Relaxed structures: Fm-3m Rb2Se(111) on Pnma LaGaO3(110)

2 cells of Rb2Se(111) on 1 of LaGaO3(110), with [10-1] along [001]; the film is strained by −2.5% and −2.8% in the plane and +2.7% along its normal. The learned potential PET-MAD placed the film on the substrate, for up to three pairs of terminations. DFT then relaxed up to 6 Å on each side of the interface, with the rest of the substrate held and the rest of the film rigid, and the same atoms of each slab alone.

The interface (18 Ga, 18 La, 54 O, 16 Rb and 8 Se atoms), relaxed in r2SCAN+rVV10:
114
Lattice="5.5103 0 0 0 9.5152 0 0 0 53.76" pbc="T T F"
O 5.397 8.693 7.248
La 0.134 6.468 7.614
O 2.514 6.509 7.822
O 0.97 4.206 7.953
Ga 0.012 0.022 8.788
Ga 2.568 4.84 8.778
O 4.361 5.676 9.49
O 1.175 1.106 9.709
O 4.014 0.464 9.806
O 3.152 3.285 9.764
La 2.814 7.848 9.786
O 0.387 7.913 9.815
La 0.051 3.336 9.869
O 1.58 5.501 10.271
Ga 2.762 1.634 10.751
Ga 0.005 6.353 10.986
O 3.995 7.277 11.772
O 2.408 0.038 12.02
La 5.508 0.012 11.979
O 1.499 2.657 11.965
O 5.149 4.754 12.047
O 4.237 2.099 12.073
La 2.75 4.775 12.183
O 1.208 7.063 12.36
Ga 0 3.183 13.153
Ga 2.755 7.941 13.153
O 4.277 8.883 13.989
La 2.784 1.526 14.175
O 1.233 4.294 14.229
O 3.137 6.325 14.234
O 0.382 1.625 14.315
O 3.988 3.656 14.32
La 0.028 6.424 14.374
O 1.522 8.583 14.56
Ga 0 0.01 15.396
Ga 2.755 4.767 15.396
O 3.988 0.952 16.231
La 5.482 3.11 16.417
O 1.522 5.878 16.471
O 5.129 7.91 16.476
O 2.374 3.209 16.557
O 4.277 5.24 16.563
La 2.727 8.009 16.616
O 1.233 0.652 16.802
Ga 2.755 1.594 17.638
Ga 0 6.352 17.638
O 4.277 2.536 18.474
La 2.784 4.695 18.66
O 1.233 7.463 18.713
O 3.137 9.494 18.718
O 0.382 4.794 18.799
O 3.988 6.825 18.805
La 0.028 0.078 18.858
O 1.522 2.236 19.044
Ga 0 3.178 19.88
Ga 2.755 7.936 19.88
O 3.988 4.12 20.716
La 5.482 6.279 20.902
O 5.129 1.563 20.96
O 2.374 6.378 21.042
O 4.277 8.409 21.047
O 1.522 9.047 20.955
La 2.727 1.662 21.101
O 1.233 3.821 21.287
Ga 0 0.012 22.137
Ga 2.762 4.757 22.116
O 4.306 5.638 22.921
La 2.758 7.917 23.087
O 1.271 1.094 23.212
O 0.36 7.949 23.246
O 4.011 0.524 23.317
O 3.103 3.148 23.259
La 0.003 3.185 23.298
O 1.528 5.45 23.505
Ga 0.003 6.344 24.325
Ga 2.748 1.544 24.529
O 3.925 7.193 25.013
O 5.14 4.737 25.402
La 5.454 9.342 25.39
O 1.524 2.727 25.497
La 2.728 4.852 25.451
O 2.349 9.411 25.5
O 4.346 2.056 25.573
O 1.144 7.044 25.837
Ga 5.501 3.181 26.463
Ga 2.901 7.824 26.494
O 4.456 8.513 27.342
O 2.99 6.127 27.453
La 5.358 6.286 27.881
O 0.035 3.907 28.074
Rb 5.2 0.581 29.579
Rb 2.6 4.355 29.643
Se 5.455 6.479 30.822
Se 2.518 1.572 31.266
Rb 2.668 7.943 32.16
Rb 5.318 3.276 32.284
Rb 2.625 1.664 34.554
Rb 5.381 6.421 34.554
Se 5.38 3.246 35.78
Se 2.625 8.004 35.78
Rb 5.377 0.071 37.009
Rb 2.622 4.829 37.009
Rb 5.381 3.25 39.292
Rb 2.625 8.007 39.292
Se 5.38 0.075 40.517
Se 2.625 4.832 40.517
Rb 2.622 1.657 41.746
Rb 5.377 6.414 41.746
Rb 5.381 0.08 44.004
Rb 2.626 4.838 44.004
Se 2.625 1.667 45.284
Se 5.38 6.424 45.284
Rb 5.377 3.247 46.574
Rb 2.622 8.005 46.574

The strained slab of Fm-3m Rb2Se(111) alone (16 Rb and 8 Se atoms), relaxed in r2SCAN+rVV10:
24
Lattice="5.5103 0 0 0 9.5152 0 0 0 30.24" pbc="T T F"
Rb 5.384 0.1 6.764
Rb 2.629 4.858 6.764
Se 2.63 1.684 7.997
Se 5.385 6.441 7.997
Rb 5.385 3.267 9.268
Rb 2.63 8.024 9.268
Rb 2.635 1.687 11.525
Rb 5.39 6.444 11.525
Se 5.39 3.269 12.751
Se 2.635 8.027 12.751
Rb 5.387 0.094 13.979
Rb 2.632 4.851 13.979
Rb 5.39 3.272 16.262
Rb 2.635 8.03 16.262
Se 5.39 0.097 17.488
Se 2.635 4.855 17.488
Rb 2.632 1.679 18.716
Rb 5.387 6.437 18.716
Rb 5.391 0.103 20.974
Rb 2.636 4.861 20.974
Se 2.635 1.689 22.254
Se 5.39 6.447 22.254
Rb 5.387 3.27 23.545
Rb 2.632 8.027 23.545

The interface (18 Ga, 18 La, 54 O, 16 Rb and 8 Se atoms), relaxed in r2SCAN+rVV10:
114
Lattice="5.5103 0 0 0 9.5152 0 0 0 53.76" pbc="T T F"
O 5.102 1.419 7.443
La 2.829 1.563 7.543
O 1.742 3.719 7.57
O 1.872 9.005 7.657
Ga 0.242 0.059 8.507
Ga 2.757 4.683 8.691
O 4.142 5.788 9.118
O 3.316 3.125 9.636
La 0.157 3.271 9.575
La 2.728 7.884 9.555
O 3.957 0.415 9.653
O 1.26 1.199 9.676
O 0.288 8.027 9.672
O 1.483 5.425 9.871
Ga 5.452 6.349 10.624
Ga 2.823 1.587 10.773
O 4.006 7.24 11.589
O 5.127 4.717 11.723
La 5.478 9.436 11.745
O 1.574 2.729 11.827
O 2.393 0.014 11.889
O 4.303 2.026 11.944
La 2.724 4.856 11.992
O 1.244 6.99 12.086
Ga 0 3.183 12.956
Ga 2.755 7.941 12.956
O 4.277 8.883 13.792
La 2.784 1.526 13.978
O 1.233 4.294 14.032
O 3.137 6.325 14.037
O 0.382 1.625 14.118
O 3.988 3.656 14.123
La 0.028 6.424 14.177
O 1.522 8.583 14.363
Ga 0 0.01 15.199
Ga 2.755 4.767 15.199
O 3.988 0.952 16.034
La 5.482 3.11 16.22
O 1.522 5.878 16.274
O 5.129 7.91 16.279
O 2.374 3.209 16.36
O 4.277 5.24 16.366
La 2.727 8.009 16.419
O 1.233 0.652 16.605
Ga 2.755 1.594 17.441
Ga 0 6.352 17.441
O 4.277 2.536 18.276
La 2.784 4.695 18.462
O 1.233 7.463 18.516
O 3.137 9.494 18.521
O 0.382 4.794 18.602
O 3.988 6.825 18.608
La 0.028 0.078 18.661
O 1.522 2.236 18.847
Ga 0 3.178 19.683
Ga 2.755 7.936 19.683
O 3.988 4.12 20.519
La 5.482 6.279 20.705
O 5.129 1.563 20.763
O 2.374 6.378 20.845
O 4.277 8.409 20.85
O 1.522 9.047 20.758
La 2.727 1.662 20.904
O 1.233 3.821 21.089
Ga 2.753 4.774 21.917
Ga 5.496 0.011 21.953
O 4.253 5.716 22.804
La 2.779 7.86 22.903
O 1.191 1.16 22.977
O 3.095 3.184 23.005
O 3.927 0.465 23.053
La 0.015 3.274 23.12
O 0.387 7.987 23.166
O 1.497 5.47 23.288
Ga 2.676 1.604 24.145
Ga 0.06 6.353 24.267
O 4.058 7.301 25.027
O 2.22 0.026 25.227
O 4.25 2.009 25.171
O 1.521 2.785 25.25
O 5.214 4.674 25.196
La 2.791 4.792 25.283
La 5.38 9.48 25.279
O 1.396 6.875 25.774
Ga 2.762 8.007 26.189
Ga 5.299 3.09 26.348
O 3.708 3.699 27.241
O 0.365 1.631 27.371
O 3.712 8.921 27.398
La 2.719 1.614 27.553
Rb 0.001 9.251 29.501
Rb 3.085 5.123 29.552
Se 2.82 1.629 30.579
Se 0.278 6.346 31.026
Rb 0.112 3.151 31.912
Rb 2.967 8.008 32.094
Rb 2.904 1.628 34.328
Rb 0.149 6.386 34.328
Se 0.148 3.211 35.553
Se 2.904 7.969 35.553
Rb 0.146 0.035 36.782
Rb 2.901 4.793 36.782
Rb 0.149 3.214 39.065
Rb 2.904 7.972 39.065
Se 0.148 0.039 40.291
Se 2.904 4.797 40.291
Rb 2.901 1.621 41.519
Rb 0.146 6.379 41.519
Rb 0.15 0.045 43.777
Rb 2.905 4.803 43.777
Se 2.903 1.631 45.057
Se 0.148 6.389 45.057
Rb 0.146 3.211 46.347
Rb 2.901 7.969 46.347

The interface (18 Ga, 18 La, 54 O, 16 Rb and 8 Se atoms), relaxed in r2SCAN+rVV10:
114
Lattice="5.5103 0 0 0 9.5152 0 0 0 53.76" pbc="T T F"
O 2.406 6.041 7.431
O 4.608 8.413 7.506
La 0.14 6.249 7.563
O 4.757 4.139 7.694
Ga 3.097 4.709 8.486
Ga 5.481 9.45 8.684
O 1.237 1.104 9.326
La 2.917 7.907 9.512
O 4.123 5.893 9.583
La 0.02 3.222 9.733
O 3.028 3.272 9.701
O 0.554 7.936 9.701
O 4.084 0.525 9.784
O 1.294 5.295 9.791
Ga 2.732 1.595 10.635
Ga 0.038 6.351 10.829
O 4.102 7.419 11.642
O 1.475 2.617 11.803
O 2.372 0.034 11.852
La 5.49 0.003 11.859
O 4.228 2.115 11.919
O 5.122 4.748 11.884
La 2.717 4.785 11.893
O 1.328 6.92 12.15
Ga 0 3.183 12.984
Ga 2.755 7.941 12.984
O 4.277 8.883 13.82
La 2.784 1.526 14.006
O 0.382 1.625 14.146
O 1.233 4.294 14.06
O 3.137 6.325 14.065
O 3.988 3.656 14.151
La 0.028 6.424 14.205
O 1.522 8.583 14.391
Ga 0 0.01 15.227
Ga 2.755 4.767 15.227
O 3.988 0.952 16.062
La 5.482 3.11 16.248
O 1.522 5.878 16.302
O 5.129 7.91 16.307
O 2.374 3.209 16.388
O 4.277 5.24 16.393
La 2.727 8.009 16.447
O 1.233 0.652 16.633
Ga 2.755 1.594 17.469
Ga 0 6.352 17.469
O 4.277 2.536 18.304
La 2.784 4.695 18.49
O 1.233 7.463 18.544
O 3.137 9.494 18.549
O 0.382 4.794 18.63
O 3.988 6.825 18.636
La 0.028 0.078 18.689
O 1.522 2.236 18.875
Ga 0 3.178 19.711
Ga 2.755 7.936 19.711
O 3.988 4.12 20.547
La 5.482 6.279 20.733
O 5.129 1.563 20.791
O 1.522 9.047 20.786
La 2.727 1.662 20.931
O 2.374 6.378 20.873
O 4.277 8.409 20.878
O 1.233 3.821 21.117
Ga 5.508 0.004 21.949
Ga 2.726 4.771 21.93
O 4.125 5.759 22.861
La 2.776 7.942 23.031
O 0.356 7.952 23.029
O 4.001 0.561 23.102
O 1.257 1.077 23.093
La 0.021 3.179 23.122
O 3.126 3.165 23.094
O 1.368 5.305 23.227
Ga 5.482 6.358 24.127
Ga 2.793 1.599 24.345
O 4.163 7.384 25.121
O 5.092 4.75 25.231
La 2.738 4.918 25.209
O 1.421 6.871 25.249
La 5.488 9.399 25.191
O 1.576 2.784 25.3
O 2.507 9.446 25.291
O 4.407 2.05 25.452
Ga 0.05 3.232 26.286
Ga 2.417 7.932 26.435
O 0.787 8.519 27.262
O 3.021 6.469 27.416
La 5.366 6.382 27.695
O 0.277 4.03 27.85
Rb 0.172 0.618 29.467
Rb 2.672 4.487 29.486
Se 5.484 6.521 30.643
Se 2.881 1.668 31.065
Rb 2.758 8.018 31.95
Rb 0.073 3.351 32.111
Rb 2.791 1.735 34.362
Rb 0.036 6.493 34.362
Se 0.035 3.318 35.588
Se 2.791 8.076 35.588
Rb 0.033 0.142 36.817
Rb 2.788 4.9 36.817
Rb 0.036 3.321 39.1
Rb 2.791 8.079 39.1
Se 0.035 0.146 40.325
Se 2.791 4.904 40.325
Rb 2.788 1.728 41.554
Rb 0.033 6.486 41.554
Rb 0.037 0.152 43.812
Rb 2.792 4.91 43.812
Se 2.79 1.738 45.092
Se 0.035 6.496 45.092
Rb 0.033 3.319 46.382
Rb 2.788 8.076 46.382
